Relaxed structures from a DFT study of Sn at the coincidence interface of Mo(110) with Al-terminated α-Al2O3(0001)

They can include metastable forms and reference structures, such as a clean host or a free molecule. Learned potentials proposed many of the starting structures, and made any amorphous part.

A periodic cell (Al32Mo69O48Sn), relaxed in r2SCAN with the first 27 atoms held:
150
Lattice="6.3667 5.1451 0 -5.4572 7.7176 0 0.1768 0.0924 24.0714" pbc="T T T"
O 5.239 6.445 20.442
O 1.099 3.025 20.467
O 3.167 4.872 20.519
O 0.704 5.77 20.513
O -1.648 6.896 20.548
O 0.429 8.667 20.546
O -2.083 9.647 20.523
O 0.149 11.355 20.457
O -1.373 4.248 20.568
O 2.981 7.551 20.59
O -4.165 8.044 20.561
O 2.474 10.257 20.609
Al -0.515 2.808 21.089
Al 4.003 3.462 21.083
Al -3.272 6.664 21.111
Al 1.34 7.282 21.09
Mo -1.256 5.036 23.339
Mo 3.264 7.663 23.337
Mo 2.335 2.534 23.378
Mo 1.412 5.126 23.393
Mo -4.881 7.73 23.399
Mo 2.358 10.253 23.37
Mo 4.191 5.142 23.454
Mo -2.11 7.685 23.47
Mo -0.348 10.283 23.501
Mo 0.545 7.733 23.584
Mo -0.367 2.527 23.663
Mo 1.316 1.149 1.513
Mo 3.091 3.735 1.48
Mo -2.368 3.753 1.494
Mo 0.398 3.763 1.54
Mo -3.241 6.31 1.474
Mo -0.533 6.298 1.525
Mo 2.204 6.32 1.499
Mo -1.45 8.908 1.541
Mo 1.325 8.887 1.534
Mo 0.404 11.456 1.488
Mo 4.902 6.286 1.566
Mo -0.517 2.453 3.745
Mo -1.433 5.019 3.742
Mo 1.303 5.021 3.74
Mo 4.035 5.015 3.738
Mo -5.053 7.593 3.75
Mo 0.391 7.594 3.75
Mo -0.516 10.171 3.741
Mo 2.214 10.171 3.745
Mo 2.211 2.451 3.754
Mo -2.333 7.591 3.753
Mo 3.12 7.601 3.761
Mo 1.301 1.157 5.96
Mo -2.323 3.741 5.975
Mo 0.397 3.735 5.979
Mo 3.135 3.739 5.967
Mo -3.227 6.303 5.971
Mo -0.495 6.315 5.975
Mo 2.229 6.311 5.957
Mo 4.947 6.306 5.971
Mo -1.426 8.882 5.973
Mo 1.308 8.878 5.984
Mo 0.412 11.44 5.972
Mo 4.038 4.989 8.148
Mo 2.244 2.447 8.196
Mo -0.505 2.452 8.181
Mo -1.407 5.029 8.211
Mo 1.335 5.041 8.187
Mo -5.067 7.568 8.162
Mo -2.328 7.601 8.185
Mo 0.42 7.609 8.168
Mo 3.141 7.585 8.209
Mo -0.491 10.151 8.207
Mo 2.242 10.151 8.217
Mo 1.239 1.116 10.326
Mo 4.861 6.103 10.346
Mo 2.248 6.311 10.347
Mo -2.283 3.754 10.42
Mo 0.587 3.872 10.379
Mo -3.197 6.378 10.419
Mo -0.483 6.39 10.42
Mo 0.45 11.387 10.42
Mo 3.173 3.65 10.46
Mo -1.385 8.887 10.45
Mo 1.377 8.898 10.496
Mo 2.279 1.987 12.328
Sn -0.611 2.467 12.261
Mo -1.383 5.118 12.394
Mo 2.417 10.359 12.452
Al 2.881 7.711 12.896
Al 1.612 4.669 13.19
Al 6.059 5.067 13.207
Al -0.928 8.488 13.315
O 0.407 1.593 13.948
O 2.264 6.229 13.865
O 2.433 3.281 14.029
O -0.022 4.43 14.008
O -0.245 7.04 14.03
O 4.358 7.646 13.975
O -2.655 8.403 13.983
O 1.87 8.816 13.966
O 1.627 11.573 13.984
O 4.562 5.008 14.071
O -2.334 5.603 14.066
O -0.415 9.982 14.094
Al 4.047 3.516 14.935
Al -3.25 6.847 14.966
Al 1.247 7.368 14.997
Al -0.582 2.913 15.053
Al 1.92 1.82 15.323
Al -0.853 5.679 15.303
Al 3.772 6.218 15.259
Al 1.003 10.113 15.29
O 3.168 4.702 16.142
O -4.109 7.966 16.125
O 0.879 3.069 16.188
O -1.384 4.095 16.178
O 0.74 5.971 16.168
O 5.29 6.647 16.193
O -1.845 6.954 16.223
O 2.728 7.528 16.17
O 0.474 8.547 16.204
O -1.992 9.86 16.206
O 2.555 10.504 16.191
O 0.008 11.412 16.213
Al 1.606 4.599 17.059
Al 6.145 5.235 17.054
Al -1.134 8.466 17.092
Al 3.398 9.089 17.052
Al -0.461 2.843 17.617
Al 4.093 3.481 17.559
Al -3.189 6.682 17.592
Al 1.351 7.347 17.584
O 0.406 1.43 18.34
O 4.755 5.03 18.33
O 2.474 3.385 18.355
O 0.211 4.395 18.351
O -2.347 5.303 18.406
O 2.216 5.961 18.369
O -0.264 7.22 18.391
O 4.285 7.893 18.385
O -2.532 8.234 18.377
O 2.035 8.878 18.387
O -0.527 9.784 18.373
O 1.569 11.725 18.382
Al 1.908 1.766 19.394
Al -0.795 5.646 19.414
Al 3.759 6.287 19.384
Al 0.999 10.112 19.413
Al 1.65 4.524 19.631
Al 6.165 5.15 19.635
Al -1.105 8.386 19.678
Al 3.472 9.051 19.678

A slab (Al32Mo69O48Sn), relaxed in r2SCAN with the first 27 atoms held:
150
Lattice="6.3667 5.1451 0 -5.4572 7.7176 0 0 0 35.6" pbc="T T F"
O 1.099 3.025 13.116
O 5.239 6.445 13.091
O 0.149 11.355 13.106
O -1.373 4.248 13.217
O 3.167 4.872 13.168
O 0.704 5.77 13.162
O -1.648 6.896 13.197
O 2.981 7.551 13.239
O -4.165 8.044 13.21
O 0.429 8.667 13.195
O -2.083 9.647 13.171
O 2.474 10.257 13.258
Al -0.515 2.808 13.738
Al 4.003 3.462 13.732
Al 1.34 7.282 13.739
Al -3.272 6.664 13.76
Mo 2.335 2.534 16.026
Mo -1.256 5.036 15.988
Mo 1.412 5.126 16.042
Mo -4.881 7.73 16.048
Mo 3.264 7.663 15.986
Mo 2.358 10.253 16.019
Mo 4.191 5.142 16.103
Mo -2.11 7.685 16.119
Mo 0.545 7.733 16.233
Mo -0.348 10.283 16.15
Mo -0.367 2.527 16.312
Al 1.685 4.624 6.51
Al 6.235 5.263 6.499
Al -1.048 8.481 6.503
Al 3.499 9.127 6.513
O 2.569 3.195 6.646
O 0.497 1.675 6.663
O 0.028 4.401 6.685
O 4.578 5.042 6.675
O -2.232 5.535 6.676
O 2.314 6.181 6.668
O -0.164 7.057 6.664
O 4.385 7.702 6.652
O -2.702 8.254 6.682
O 1.844 8.899 6.693
O -0.41 10.033 6.669
O 1.659 11.553 6.659
Al 4.071 3.538 7.547
Al -0.478 2.894 7.552
Al -3.207 6.753 7.562
Al 1.34 7.395 7.565
Al 1.954 1.799 7.813
Al -0.776 5.657 7.824
Al 3.773 6.303 7.812
Al 1.044 10.157 7.825
O 0.932 3.061 8.834
O -1.36 4.055 8.81
O 3.187 4.698 8.788
O 0.764 5.971 8.831
O 5.309 6.617 8.819
O -4.088 7.906 8.8
O 0.462 8.551 8.821
O -1.965 9.823 8.825
O 2.582 10.464 8.842
O 0.022 11.415 8.838
O -1.801 6.913 8.855
O 2.75 7.563 8.852
Al 1.613 4.588 9.694
Al 6.155 5.235 9.693
Al -1.126 8.442 9.714
Al 3.43 9.085 9.72
Al -0.458 2.836 10.156
Al 4.092 3.468 10.152
Al -3.196 6.685 10.168
Al 1.35 7.338 10.167
O 0.399 1.43 10.992
O 2.493 3.373 11.015
O 0.218 4.382 11.002
O 4.761 5.015 10.981
O 2.218 5.961 11.027
O -0.249 7.217 11.049
O 4.309 7.889 11.042
O -2.524 8.224 11.027
O -0.529 9.782 11.023
O 1.581 11.708 11.043
O -2.349 5.306 11.06
O 2.038 8.868 11.051
Al 1.915 1.78 11.989
Al -0.788 5.644 12.014
Al 3.77 6.29 11.987
Al 1.005 10.122 12.014
Al 1.652 4.528 12.254
Al 6.171 5.154 12.259
Al -1.102 8.386 12.297
Al 3.473 9.05 12.307
Mo 1.486 1.245 18.245
Mo -2.199 3.847 18.226
Mo 3.264 3.835 18.205
Mo -3.075 6.403 18.198
Mo 2.373 6.414 18.224
Mo 0.569 11.552 18.219
Mo 0.567 3.859 18.262
Mo -0.365 6.394 18.252
Mo 5.074 6.386 18.287
Mo -1.284 9.001 18.265
Mo 1.491 8.982 18.256
Mo -0.355 2.551 20.48
Mo 2.373 2.552 20.483
Mo -1.273 5.122 20.468
Mo 1.464 5.118 20.477
Mo 4.19 5.122 20.473
Mo -4.892 7.696 20.474
Mo -2.171 7.695 20.487
Mo 0.555 7.696 20.486
Mo 3.28 7.703 20.485
Mo -0.356 10.277 20.47
Mo 2.376 10.276 20.474
Mo 1.461 1.271 22.708
Mo -2.174 3.837 22.702
Mo 0.556 3.845 22.71
Mo 3.294 3.838 22.716
Mo -3.078 6.415 22.706
Mo -0.347 6.418 22.707
Mo 2.372 6.406 22.707
Mo 5.108 6.41 22.702
Mo -1.277 8.988 22.717
Mo 1.456 8.983 22.709
Mo 0.561 11.548 22.702
Mo -0.349 2.555 24.943
Mo -1.257 5.124 24.933
Mo 1.478 5.143 24.943
Mo 4.203 5.122 24.901
Mo -4.903 7.698 24.94
Mo -2.155 7.724 24.937
Mo 0.544 7.705 24.911
Mo 3.274 7.673 24.931
Mo 2.377 10.27 24.921
Mo 2.368 2.563 24.957
Mo -0.343 10.264 24.955
Mo 1.454 1.221 27.142
Mo -2.188 3.824 27.146
Mo 3.372 3.891 27.083
Mo -0.384 6.398 27.114
Mo 2.379 6.403 27.069
Mo 5.116 6.443 27.137
Mo -1.31 8.989 27.141
Mo 1.484 8.99 27.127
Mo 0.568 11.582 27.117
Mo 0.585 3.83 27.223
Mo -3.119 6.424 27.167
Mo 2.465 10.241 29.025
Mo -0.468 2.657 29.11
Mo -1.336 5.055 29.087
Sn 2.339 2.698 29.377

A slab (Al32Mo70O48Sn), relaxed in r2SCAN with the first 27 atoms held:
151
Lattice="6.3667 5.1451 0 -5.4572 7.7176 0 0 0 35.6" pbc="T T F"
O 1.099 3.025 13.116
O 5.239 6.445 13.091
O 0.149 11.355 13.106
O -1.373 4.248 13.217
O 3.167 4.872 13.168
O 0.704 5.77 13.162
O -1.648 6.896 13.197
O 2.981 7.551 13.239
O -4.165 8.044 13.21
O 0.429 8.667 13.195
O -2.083 9.647 13.171
O 2.474 10.257 13.258
Al -0.515 2.808 13.738
Al 4.003 3.462 13.732
Al 1.34 7.282 13.739
Al -3.272 6.664 13.76
Mo 2.335 2.534 16.026
Mo -1.256 5.036 15.988
Mo 1.412 5.126 16.042
Mo -4.881 7.73 16.048
Mo 3.264 7.663 15.986
Mo 2.358 10.253 16.019
Mo 4.191 5.142 16.103
Mo -2.11 7.685 16.119
Mo 0.545 7.733 16.233
Mo -0.348 10.283 16.15
Mo -0.367 2.527 16.312
Al 1.684 4.624 6.51
Al 6.235 5.263 6.5
Al -1.048 8.481 6.504
Al 3.499 9.127 6.514
O 2.569 3.195 6.647
O 0.497 1.674 6.665
O 0.028 4.401 6.687
O 4.578 5.042 6.676
O -2.232 5.534 6.677
O 2.314 6.181 6.67
O -0.163 7.057 6.666
O 4.385 7.701 6.653
O -2.702 8.254 6.684
O 1.845 8.899 6.694
O -0.41 10.032 6.67
O 1.659 11.553 6.66
Al 4.071 3.538 7.548
Al -0.478 2.894 7.554
Al -3.207 6.753 7.564
Al 1.34 7.395 7.567
Al 1.954 1.799 7.815
Al -0.776 5.657 7.826
Al 3.773 6.303 7.814
Al 1.044 10.157 7.827
O 0.932 3.06 8.836
O -1.36 4.055 8.812
O 3.188 4.698 8.79
O 0.764 5.971 8.832
O 5.309 6.617 8.821
O -4.087 7.906 8.802
O 0.462 8.55 8.823
O -1.965 9.823 8.827
O 2.582 10.464 8.844
O 0.023 11.415 8.84
O -1.8 6.912 8.857
O 2.75 7.563 8.854
Al 1.613 4.587 9.695
Al 6.155 5.235 9.694
Al -1.126 8.442 9.716
Al 3.43 9.084 9.721
Al -0.458 2.836 10.158
Al 4.092 3.468 10.153
Al -3.196 6.685 10.17
Al 1.35 7.337 10.169
O 0.399 1.43 10.993
O 2.493 3.373 11.016
O 0.218 4.381 11.003
O 4.761 5.015 10.982
O 2.218 5.961 11.028
O 4.309 7.889 11.043
O -2.524 8.224 11.028
O -0.529 9.782 11.024
O 1.581 11.708 11.044
O -2.349 5.306 11.061
O -0.249 7.217 11.05
O 2.038 8.868 11.053
Al 1.915 1.78 11.99
Al -0.788 5.644 12.015
Al 3.771 6.29 11.988
Al 1.005 10.122 12.015
Al 1.652 4.528 12.255
Al 6.171 5.154 12.26
Al -1.102 8.386 12.298
Al 3.473 9.05 12.308
Mo 1.485 1.244 18.242
Mo -2.203 3.845 18.225
Mo 3.26 3.833 18.204
Mo -3.077 6.402 18.201
Mo 2.37 6.411 18.226
Mo 0.568 11.551 18.218
Mo 0.562 3.856 18.264
Mo -0.367 6.393 18.253
Mo 5.072 6.383 18.288
Mo -1.284 9.001 18.266
Mo 1.49 8.98 18.256
Mo 2.368 2.546 20.485
Mo -0.359 2.55 20.478
Mo -1.276 5.119 20.471
Mo 1.462 5.119 20.477
Mo 4.188 5.117 20.476
Mo -4.899 7.691 20.48
Mo -2.178 7.688 20.485
Mo 0.552 7.691 20.486
Mo 3.278 7.699 20.486
Mo -0.361 10.269 20.466
Mo 2.369 10.27 20.477
Mo 1.452 1.261 22.699
Mo -2.18 3.831 22.706
Mo 0.544 3.841 22.705
Mo 3.289 3.838 22.706
Mo -3.079 6.407 22.706
Mo -0.356 6.41 22.705
Mo 2.369 6.403 22.706
Mo 5.093 6.404 22.708
Mo -1.28 8.981 22.711
Mo 1.455 8.982 22.714
Mo 0.562 11.545 22.712
Mo -0.356 2.549 24.934
Mo 2.362 2.568 24.918
Mo -1.27 5.126 24.936
Mo 1.471 5.147 24.937
Mo 4.194 5.112 24.917
Mo -4.924 7.672 24.913
Mo -2.176 7.709 24.931
Mo 0.553 7.697 24.912
Mo -0.368 10.254 24.95
Mo 3.277 7.673 24.956
Mo 2.375 10.262 24.951
Mo 1.472 1.266 27.111
Mo 3.263 3.835 27.142
Mo -0.399 6.42 27.128
Mo 2.384 6.415 27.075
Mo -1.264 8.991 27.107
Mo 1.469 8.984 27.138
Mo 0.525 11.52 27.129
Mo -2.147 3.816 27.176
Mo 0.58 3.879 27.179
Mo -3.109 6.404 27.199
Mo 5.122 6.378 27.178
Mo 2.229 2.423 29.076
Mo -0.284 2.627 29.112
Mo -1.315 5.124 29.118
Mo 2.541 10.14 29.119
Sn -4.79 7.606 29.52

A slab (Al32Mo69O48Sn), relaxed in r2SCAN with the first 27 atoms held:
150
Lattice="6.3667 5.1451 0 -5.4572 7.7176 0 0 0 35.6" pbc="T T F"
O 1.099 3.025 13.116
O 5.239 6.445 13.091
O 0.149 11.355 13.106
O -1.373 4.248 13.217
O 3.167 4.872 13.168
O 0.704 5.77 13.162
O -1.648 6.896 13.197
O 2.981 7.551 13.239
O -4.165 8.044 13.21
O 0.429 8.667 13.195
O -2.083 9.647 13.171
O 2.474 10.257 13.258
Al -0.515 2.808 13.738
Al 4.003 3.462 13.732
Al 1.34 7.282 13.739
Al -3.272 6.664 13.76
Mo 2.335 2.534 16.026
Mo -1.256 5.036 15.988
Mo 1.412 5.126 16.042
Mo -4.881 7.73 16.048
Mo 3.264 7.663 15.986
Mo 2.358 10.253 16.019
Mo 4.191 5.142 16.103
Mo -2.11 7.685 16.119
Mo 0.545 7.733 16.233
Mo -0.348 10.283 16.15
Mo -0.367 2.527 16.312
Al 1.685 4.624 6.51
Al 6.235 5.263 6.5
Al -1.048 8.481 6.503
Al 3.499 9.127 6.514
O 2.569 3.195 6.646
O 0.497 1.674 6.664
O 0.028 4.401 6.686
O 4.578 5.042 6.676
O -2.232 5.534 6.676
O 2.315 6.181 6.669
O -0.164 7.057 6.665
O 4.385 7.702 6.653
O -2.702 8.254 6.683
O 1.844 8.899 6.694
O -0.41 10.032 6.67
O 1.659 11.553 6.659
Al 4.071 3.538 7.548
Al -0.478 2.894 7.553
Al -3.207 6.753 7.562
Al 1.34 7.395 7.565
Al 1.954 1.799 7.814
Al -0.776 5.657 7.825
Al 3.773 6.303 7.813
Al 1.044 10.157 7.826
O 0.932 3.06 8.835
O -1.36 4.055 8.811
O 3.187 4.698 8.789
O 0.764 5.971 8.831
O 5.309 6.617 8.82
O -4.087 7.906 8.801
O 0.462 8.55 8.822
O -1.965 9.823 8.826
O 2.583 10.464 8.842
O 0.022 11.415 8.839
O -1.8 6.913 8.855
O 2.75 7.563 8.853
Al 1.613 4.587 9.694
Al 6.155 5.234 9.693
Al -1.126 8.442 9.714
Al 3.43 9.084 9.72
Al -0.458 2.836 10.157
Al 4.092 3.468 10.153
Al -3.196 6.685 10.169
Al 1.35 7.338 10.168
O 0.399 1.43 10.992
O 2.493 3.373 11.015
O 0.218 4.382 11.002
O 4.761 5.015 10.982
O 2.218 5.961 11.027
O -0.249 7.217 11.05
O 4.309 7.889 11.043
O -2.524 8.224 11.027
O -0.528 9.782 11.023
O 1.581 11.708 11.044
O -2.349 5.306 11.06
O 2.038 8.868 11.052
Al 1.915 1.779 11.99
Al -0.788 5.644 12.014
Al 3.77 6.29 11.987
Al 1.005 10.122 12.015
Al 1.652 4.527 12.254
Al 6.171 5.154 12.259
Al -1.101 8.386 12.297
Al 3.473 9.05 12.307
Mo 1.485 1.243 18.242
Mo -2.203 3.846 18.226
Mo 3.26 3.833 18.207
Mo -3.075 6.404 18.199
Mo 2.372 6.411 18.224
Mo 0.568 11.549 18.219
Mo 0.563 3.856 18.263
Mo -0.365 6.393 18.252
Mo 5.072 6.382 18.285
Mo -1.285 9.002 18.265
Mo 1.49 8.981 18.255
Mo 2.368 2.548 20.486
Mo -0.357 2.551 20.479
Mo -1.275 5.12 20.466
Mo 1.462 5.12 20.48
Mo 4.19 5.117 20.474
Mo -4.897 7.691 20.483
Mo -2.178 7.689 20.485
Mo 0.551 7.695 20.479
Mo 3.281 7.698 20.481
Mo -0.361 10.271 20.466
Mo 2.371 10.269 20.479
Mo 1.449 1.262 22.703
Mo -2.169 3.836 22.71
Mo 0.545 3.838 22.712
Mo 3.289 3.838 22.709
Mo -3.077 6.409 22.705
Mo -0.352 6.41 22.707
Mo 2.369 6.4 22.693
Mo 5.093 6.404 22.713
Mo -1.284 8.986 22.714
Mo 1.459 8.984 22.705
Mo 0.559 11.55 22.71
Mo 2.35 2.57 24.946
Mo -1.27 5.121 24.942
Mo 1.477 5.138 24.935
Mo 4.192 5.115 24.909
Mo -4.909 7.677 24.932
Mo -2.171 7.717 24.919
Mo 0.545 7.694 24.884
Mo 3.275 7.676 24.942
Mo 2.383 10.271 24.929
Mo -0.358 2.557 24.951
Mo -0.359 10.272 24.955
Mo 3.222 3.821 27.14
Mo 2.364 6.394 27.077
Mo 5.127 6.394 27.134
Mo -0.317 6.492 27.06
Mo -1.261 8.981 27.114
Mo 1.451 8.977 27.1
Mo 1.474 1.244 27.154
Mo -2.249 3.772 27.16
Mo 0.484 3.889 27.235
Mo -3.06 6.381 27.192
Mo 0.58 11.562 27.159
Mo 2.275 10.228 28.957
Mo -0.21 2.513 29.12
Mo 2.214 2.48 29.061
Sn -1.191 5.222 29.41

A slab (Al32Mo69O48Sn), relaxed in r2SCAN with the first 27 atoms held:
150
Lattice="6.3667 5.1451 0 -5.4572 7.7176 0 0 0 35.6" pbc="T T F"
O 1.099 3.025 13.116
O 5.239 6.445 13.091
O 0.149 11.355 13.106
O -1.373 4.248 13.217
O 3.167 4.872 13.168
O 0.704 5.77 13.162
O -1.648 6.896 13.197
O 2.981 7.551 13.239
O -4.165 8.044 13.21
O 0.429 8.667 13.195
O -2.083 9.647 13.171
O 2.474 10.257 13.258
Al -0.515 2.808 13.738
Al 4.003 3.462 13.732
Al 1.34 7.282 13.739
Al -3.272 6.664 13.76
Mo 2.335 2.534 16.026
Mo -1.256 5.036 15.988
Mo 1.412 5.126 16.042
Mo -4.881 7.73 16.048
Mo 3.264 7.663 15.986
Mo 2.358 10.253 16.019
Mo 4.191 5.142 16.103
Mo -2.11 7.685 16.119
Mo 0.545 7.733 16.233
Mo -0.348 10.283 16.15
Mo -0.367 2.527 16.312
Al 1.684 4.624 6.509
Al 6.235 5.263 6.499
Al -1.047 8.481 6.503
Al 3.499 9.127 6.513
O 2.569 3.195 6.646
O 0.497 1.674 6.663
O 0.028 4.401 6.685
O 4.578 5.042 6.675
O -2.232 5.534 6.676
O 2.314 6.181 6.668
O -0.164 7.057 6.664
O 4.385 7.702 6.652
O -2.702 8.254 6.683
O 1.844 8.899 6.693
O -0.41 10.032 6.669
O 1.659 11.553 6.659
Al 4.071 3.538 7.547
Al -0.478 2.894 7.552
Al -3.207 6.753 7.562
Al 1.34 7.395 7.565
Al 1.954 1.799 7.813
Al -0.776 5.657 7.824
Al 3.773 6.303 7.812
Al 1.044 10.157 7.825
O 0.932 3.06 8.834
O -1.36 4.055 8.81
O 3.188 4.698 8.788
O 0.764 5.971 8.831
O 5.309 6.617 8.819
O -4.087 7.906 8.8
O 0.462 8.55 8.822
O -1.965 9.823 8.825
O 2.583 10.464 8.842
O 0.022 11.415 8.838
O -1.8 6.913 8.855
O 2.75 7.563 8.852
Al 1.613 4.587 9.693
Al 6.155 5.235 9.693
Al -1.126 8.442 9.714
Al 3.429 9.084 9.72
Al -0.458 2.836 10.156
Al 4.092 3.468 10.152
Al -3.196 6.685 10.168
Al 1.35 7.337 10.167
O 0.399 1.43 10.992
O 2.493 3.373 11.015
O 0.218 4.382 11.002
O 4.761 5.015 10.981
O 2.218 5.961 11.027
O -0.249 7.217 11.049
O 4.309 7.889 11.042
O -2.524 8.224 11.027
O -0.529 9.782 11.023
O 1.581 11.708 11.043
O -2.349 5.306 11.06
O 2.038 8.868 11.051
Al 1.915 1.78 11.989
Al -0.787 5.644 12.014
Al 3.771 6.29 11.987
Al 1.005 10.122 12.014
Al 1.652 4.528 12.254
Al 6.171 5.154 12.259
Al -1.101 8.386 12.297
Al 3.473 9.05 12.307
Mo 1.483 1.244 18.241
Mo -2.202 3.846 18.226
Mo 3.258 3.83 18.207
Mo -3.075 6.405 18.201
Mo 2.371 6.411 18.226
Mo 0.568 11.549 18.22
Mo 0.562 3.857 18.263
Mo -0.365 6.393 18.251
Mo 5.07 6.381 18.287
Mo -1.282 9.002 18.265
Mo 1.491 8.982 18.255
Mo -0.352 2.547 20.48
Mo 2.377 2.549 20.482
Mo -1.276 5.117 20.464
Mo 1.463 5.119 20.475
Mo 4.191 5.119 20.475
Mo -4.899 7.692 20.481
Mo -2.184 7.69 20.48
Mo 0.547 7.693 20.488
Mo 3.277 7.697 20.483
Mo -0.362 10.272 20.468
Mo 2.367 10.27 20.476
Mo 1.452 1.251 22.707
Mo -2.185 3.837 22.703
Mo 0.549 3.835 22.7
Mo 3.284 3.833 22.711
Mo -3.076 6.413 22.696
Mo -0.353 6.419 22.699
Mo 2.375 6.402 22.706
Mo 5.087 6.398 22.7
Mo -1.28 8.99 22.726
Mo 1.451 8.987 22.705
Mo 0.562 11.546 22.709
Mo -0.356 2.553 24.912
Mo -1.273 5.129 24.914
Mo 1.464 5.148 24.929
Mo 4.209 5.095 24.921
Mo -4.913 7.676 24.904
Mo -2.167 7.714 24.938
Mo 0.549 7.697 24.908
Mo 3.251 7.686 24.92
Mo 2.354 2.559 24.96
Mo -0.355 10.255 24.972
Mo 2.354 10.279 24.956
Mo -2.176 3.813 27.128
Mo 0.535 3.875 27.145
Mo -0.373 6.421 27.109
Mo 2.351 6.419 27.072
Mo 5.082 6.499 27.081
Mo 1.534 8.934 27.149
Mo -1.244 8.997 27.125
Mo 1.453 1.213 27.192
Mo 3.149 3.799 27.161
Mo -3.054 6.414 27.189
Sn 0.488 11.595 27.603
Mo 2.124 2.538 29.083
Mo -0.347 2.606 29.09
Mo -1.313 5.072 29.103
Mo 2.621 10.147 29.103
